Relaxed surfaces of ZrPd3 (P63/mmc)

Miller indices refer to the conventional cell with roughly a = 5.6 Å, c = 9.2 Å. A slab's termination, or an adsorbate's site, needn't be the most stable one. Unless it was free, the lattice is the bulk crystal's, which may come from another functional.

A (0001) slab (12 Pd and 4 Zr atoms), relaxed in RPBE with the first 8 atoms held:
16
Lattice="5.728 0 0 -2.864 4.9606 0 0 0 22.063" pbc="T T F"
Zr 0 0 9.854
Pd 2.864 0 9.854
Pd -1.432 2.48 9.854
Pd 1.432 2.48 9.854
Pd 1.453 0.839 12.209
Pd 4.275 0.839 12.209
Zr 0 3.307 12.209
Pd 2.864 3.283 12.209
Pd 0 1.628 7.54
Pd -1.454 4.147 7.54
Pd 1.454 4.147 7.54
Zr 2.864 1.654 7.629
Zr 0 0 14.379
Pd -1.401 2.498 14.527
Pd 1.401 2.498 14.527
Pd 0 4.924 14.527
